Relaxed crystal structures

ZnZrSb2O8 (P2), relaxed in r2SCAN:
{"group": "P2", "cell": {"a": 4.777, "b": 5.711, "c": 5.143, "beta": 87.68}, "sites": [["Zr", "1a", 0, 0.18, 0], ["Zn", "1b", 0, 0.8506, 0.5], ["Sb", "1c", 0.5, 0.6931, 0], ["Sb", "1d", 0.5, 0.373, 0.5], ["O", "2e", 0.2782, 0.422, 0.179], ["O", "2e", 0.2808, 0.6342, 0.6846], ["O", "2e", 0.24, 0.1522, 0.66], ["O", "2e", 0.2353, 0.9112, 0.1593]]}

MgZrSb2O8 (P2), relaxed in r2SCAN:
{"group": "P2", "cell": {"a": 4.77, "b": 5.68, "c": 5.154, "beta": 87.54}, "sites": [["Zr", "1a", 0, 0.18, 0], ["Mg", "1b", 0, 0.8572, 0.5], ["Sb", "1c", 0.5, 0.6918, 0], ["Sb", "1d", 0.5, 0.3704, 0.5], ["O", "2e", 0.2785, 0.4193, 0.1799], ["O", "2e", 0.2805, 0.6319, 0.6853], ["O", "2e", 0.2381, 0.1467, 0.6578], ["O", "2e", 0.2342, 0.9095, 0.159]]}

GaZrSbO6 (P312), relaxed in r2SCAN:
{"group": "P312", "cell": {"a": 5.071, "c": 4.597}, "sites": [["Zr", "1a", 0, 0, 0], ["Ga", "1d", "1/3", "2/3", 0.5], ["Sb", "1f", "2/3", "1/3", 0.5], ["O", "6l", 0.3437, 0.0005, 0.2656]]}

Ga2ZrTeO8 (P2), relaxed in r2SCAN:
{"group": "P2", "cell": {"a": 4.668, "b": 5.526, "c": 5.004, "beta": 88.79}, "sites": [["Zr", "1a", 0, 0.19, 0], ["Te", "1b", 0, 0.8115, 0.5], ["Ga", "1c", 0.5, 0.6421, 0], ["Ga", "1d", 0.5, 0.313, 0.5], ["O", "2e", 0.3014, 0.3743, 0.1853], ["O", "2e", 0.2422, 0.5848, 0.6774], ["O", "2e", 0.2268, 0.0751, 0.6594], ["O", "2e", 0.2312, 0.8626, 0.1797]]}

ZrSn3O8 (P2), relaxed in PBEsol:
{"group": "P2", "cell": {"a": 4.841, "b": 5.713, "c": 5.224, "beta": 88.76}, "sites": [["Zr", "1a", 0, 0.176, 0], ["Sn", "1b", 0, 0.8162, 0.5], ["Sn", "1c", 0.5, 0.6639, 0], ["Sn", "1d", 0.5, 0.3192, 0.5], ["O", "2e", 0.2804, 0.3834, 0.1756], ["O", "2e", 0.2623, 0.5885, 0.679], ["O", "2e", 0.2284, 0.0907, 0.671], ["O", "2e", 0.227, 0.8845, 0.1708]]}
